Relaxed structures from a DFT study of a Si dangling bond (backed by three N) near the interface of Si3N4 on the polar faces of GaN

They can include metastable forms and reference structures, such as a clean host or a free molecule. Learned potentials proposed many of the starting structures, and made any amorphous part.

A reaction's end (Ga75H22N146Si50, net moment 1 μB), relaxed in HSE06:
293
Lattice="11.4786 0 0 -0.4415 11.4701 0 -0.2932 -0.2245 23.9293" pbc="T T T"
H 7.25 10.298 0.021
N 10.163 1.232 0.442
N 0.032 6.631 0.534
N 9.186 4.406 0.68
N 6.996 1.966 0.814
N 3.841 2.715 0.833
N 0.764 3.568 0.83
N 6.134 4.981 0.759
N 2.167 8.86 0.839
N 10.54 9.637 0.788
N 4.306 11.088 0.773
N 1.687 0.434 0.857
N 3.057 5.777 0.895
N 8.309 7.358 0.926
N 5.271 8.081 0.906
N 7.42 10.403 1.008
Ga 8.741 2.5 1.25
Ga 10.137 7.841 1.349
Ga 9.233 10.974 1.318
Ga 6.531 0.27 1.446
Ga 0.404 1.682 1.357
Ga 5.693 3.174 1.407
Ga 10.953 4.876 1.411
Ga 4.76 6.264 1.418
Ga 1.779 7.035 1.368
Ga 0.842 10.185 1.393
Ga 3.378 0.901 1.45
Ga 2.582 4.077 1.465
Ga 7.849 5.563 1.454
Ga 3.919 9.338 1.494
Ga 7.005 8.616 1.563
N 0.355 1.744 3.335
N 8.799 2.506 3.268
N 10.969 4.833 3.333
N 10.108 7.847 3.311
N 9.221 10.939 3.298
N 6.534 0.195 3.4
N 3.477 0.948 3.402
N 5.655 3.262 3.368
N 2.57 4 3.407
N 7.877 5.55 3.376
N 4.818 6.316 3.387
N 1.692 7.09 3.352
N 3.911 9.365 3.413
N 0.815 10.124 3.365
N 7.006 8.613 3.466
Ga 1.684 0.453 3.983
Ga 10.093 1.238 3.99
Ga 7.014 1.996 3.953
Ga 3.903 2.733 4.027
Ga 0.802 3.51 3.996
Ga 9.213 4.269 3.978
Ga 6.105 5.029 4.019
Ga 3.025 5.806 3.978
Ga -0.052 6.601 4.015
Ga 8.353 7.334 4.016
Ga 2.123 8.862 4.022
Ga 10.531 9.647 3.976
Ga 7.457 10.428 4.007
Ga 5.231 8.084 4.057
Ga 4.345 11.158 4.055
N 7.008 1.987 5.927
N 9.216 4.275 5.93
N 3.022 5.805 5.944
N 10.528 9.647 5.936
N 1.688 0.457 5.957
N 10.093 1.223 5.954
N 3.903 2.742 5.976
N 0.809 3.511 5.951
N 6.116 5.032 5.96
N -0.066 6.582 5.961
N 8.344 7.343 5.957
N 5.228 8.095 5.991
N 2.131 8.874 5.969
N 7.455 10.414 5.959
N 4.344 11.159 5.998
Ga 6.561 0.209 6.597
Ga 3.447 0.965 6.619
Ga 0.38 1.731 6.62
Ga 8.763 2.492 6.582
Ga 5.675 3.243 6.589
Ga 2.578 4.023 6.596
Ga 10.98 4.788 6.589
Ga 7.885 5.552 6.563
Ga 4.784 6.299 6.597
Ga 1.713 7.084 6.591
Ga 10.104 7.877 6.6
Ga 7.005 8.624 6.576
Ga 3.895 9.37 6.611
Ga 0.809 10.151 6.617
Ga 9.216 10.911 6.609
N 8.759 2.496 8.535
N 5.668 3.236 8.54
N 10.992 4.79 8.541
N 7.88 5.564 8.5
N 4.788 6.287 8.544
N 1.717 7.087 8.533
N 10.109 7.903 8.55
N 6.997 8.626 8.52
N 6.549 0.194 8.559
N 3.447 0.965 8.574
N 0.389 1.727 8.593
N 2.578 4.018 8.555
N 3.893 9.355 8.55
N 0.816 10.147 8.588
N 9.214 10.908 8.57
Ga 9.206 4.299 9.126
Ga -0.054 6.6 9.137
Ga 8.334 7.353 9.12
Ga 5.234 8.08 9.139
Ga 10.087 1.227 9.191
Ga 6.993 1.978 9.185
Ga 3.898 2.749 9.212
Ga 0.834 3.514 9.237
Ga 6.128 5.016 9.155
Ga 3.014 5.799 9.197
Ga 2.134 8.858 9.218
Ga 7.443 10.396 9.187
Ga 4.32 11.14 9.174
Ga 1.707 0.441 9.277
Ga 10.546 9.678 9.281
N 8.344 7.374 11.034
N 10.063 1.242 11.131
N 9.199 4.338 11.05
N 6.142 4.981 11.106
N 3.005 5.801 11.143
N -0.06 6.633 11.057
N 5.246 8.043 11.076
N 4.28 11.088 11.111
N 6.993 1.96 11.153
N 3.896 2.755 11.168
N 0.829 3.528 11.233
N 2.145 8.831 11.176
N 7.429 10.392 11.157
N 1.717 0.424 11.257
N 10.553 9.74 11.315
Ga 10.961 4.865 11.65
Ga 6.476 0.156 11.715
Ga 8.774 2.562 11.695
Ga 7.872 5.62 11.713
Ga 4.798 6.247 11.705
Ga 10.09 7.894 11.73
Ga 6.998 8.583 11.703
Ga 3.931 9.277 11.745
Ga 0.354 1.711 11.841
Ga 5.666 3.214 11.772
Ga 1.674 7.05 11.814
Ga 3.49 0.96 11.856
Ga 2.605 4.051 11.92
Ga 9.128 10.999 11.86
Ga 0.929 10.103 12.003
H 3.742 1.11 13.44
H 0.214 1.518 13.385
N 6.108 0.009 13.549
N 8.947 2.946 13.547
N 10.797 5.194 13.584
N 8.085 5.767 13.628
N 5.016 6.088 13.601
N 9.992 7.81 13.627
N 6.98 8.269 13.592
N 1.395 7.128 13.737
N 4.056 8.669 13.739
N 2.949 4.273 13.798
N 9.026 -0.004 13.936
N 5.576 3.124 13.87
H -0.015 4.531 14.006
N 1.565 9.81 13.957
H 6.545 3.378 14.089
Si 9.156 4.567 14.075
Si 8.398 7.407 14.147
H 4.263 9.602 14.123
Si 5.493 7.598 14.191
Si -0.223 6.831 14.261
Si 4.551 4.638 14.358
H 0.456 2.652 14.461
Si 2.38 8.333 14.479
H 9.323 10.972 14.485
Si 5.609 1.333 14.583
Si 6.961 11.178 14.62
Si 8.842 1.713 14.711
N 0.557 3.395 15.155
N 7.263 1.372 15.285
Si 2.178 3.907 15.27
Si 0.899 10.593 15.252
N 1.526 0.799 15.508
N 9.208 4.319 15.741
N 10.676 10.644 15.675
N 3.368 2.738 15.845
N 4.661 0.463 15.901
N 10.106 1.833 15.905
N 5.692 7.643 15.902
N 8.466 7.85 15.854
N 6.588 10.17 15.923
N -0.394 6.78 16.01
N 4.7 4.827 16.089
Si 10.617 3.456 16.168
N 2.804 8.037 16.168
Si -0.094 0.801 16.279
Si 3.025 1.175 16.278
H 9.045 5.104 16.355
N 1.947 5.25 16.403
Si 7.035 8.583 16.434
Si 9.803 7.577 16.894
Si 4.376 7.924 16.897
N 1.288 10.022 16.891
Si 5.273 10.862 16.914
Si 4.532 3.336 16.982
H 6.411 2.044 17.062
Si 3.442 5.389 17.204
Si 0.49 5.747 17.15
Si -0.363 10.194 17.294
N 4.245 9.574 17.518
N 11.067 4.21 17.61
Si 2.512 9.159 17.593
N 5.686 2.348 17.715
H 6.808 6.048 17.841
N 2.593 1.352 17.923
N 10.301 8.91 17.932
N -0.142 0.31 18
N 9.398 6.427 18.087
N 4.062 6.695 18.099
N 7.084 8.765 18.148
N 6.845 0.116 18.17
N 3.499 3.998 18.202
H 2.048 0.611 18.335
N 0.599 6.745 18.581
H 8.741 2.139 18.677
Si 7.928 5.988 18.795
Si 2.676 2.724 18.938
Si 7.368 10.358 18.873
Si 10.062 3.887 19.046
Si 5.902 1.273 19.148
N 9.653 2.205 19.117
N 8.356 4.423 19.336
N 2.11 8.842 19.327
Si 10.368 0.681 19.416
Si 10.566 6.51 19.372
N 8.978 10.671 19.492
Si 10.108 9.294 19.631
Si 6.503 8.122 19.712
Si 4.276 6.275 19.821
N 4.981 -0.071 19.949
Si 1.6 7.262 19.927
N 1.302 3.026 19.963
N 3.817 2.287 20.121
N 10.931 4.975 20.072
N 5.427 4.901 20.175
N 7.497 6.856 20.245
N 2.559 5.854 20.255
N 9.893 7.772 20.312
N 4.896 7.924 20.261
N 6.642 9.75 20.311
N 6.398 2.476 20.358
Si 7.112 4.04 20.434
N 2.141 0.316 20.5
Si 1.125 4.654 20.605
N -0.025 9.886 20.579
Si 1.72 10.06 20.568
Si 3.775 0.724 20.798
Si 4.897 3.361 20.754
Si 4.785 9.737 20.795
Si 1.134 1.598 21.049
N 10.994 0.932 21.135
H -0.382 10.698 21.096
N 0.69 7.357 21.537
Si 8.691 7.369 21.465
H 0.147 8.218 21.488
N 3.143 9.89 21.659
Si 7.264 10.088 21.91
N 8.374 0.274 22.149
N 7.37 4.29 22.171
N 0.775 4.827 22.316
N 8.2 8.738 22.319
N 4.522 3.63 22.413
N 9.545 6.022 22.357
N 5.533 10.145 22.394
H 7.572 0.817 22.484
N 4.076 0.934 22.473
Si 9.811 1.253 22.502
N 1.679 2.3 22.534
N 10.126 3.028 22.522
H 5.515 6.113 22.557
Si -0.168 6.231 22.636
Si 8.973 4.391 22.834
H 3.263 6.726 22.795
Si 5.795 4.715 22.937
Si 3.43 2.402 23.041
Si 0.382 3.349 23.037
Si 4.056 10.824 22.951
H 1.935 8.631 23.749
H 10.178 9.397 23.699
H 7.964 7.293 23.847
H 5.006 7.901 23.816
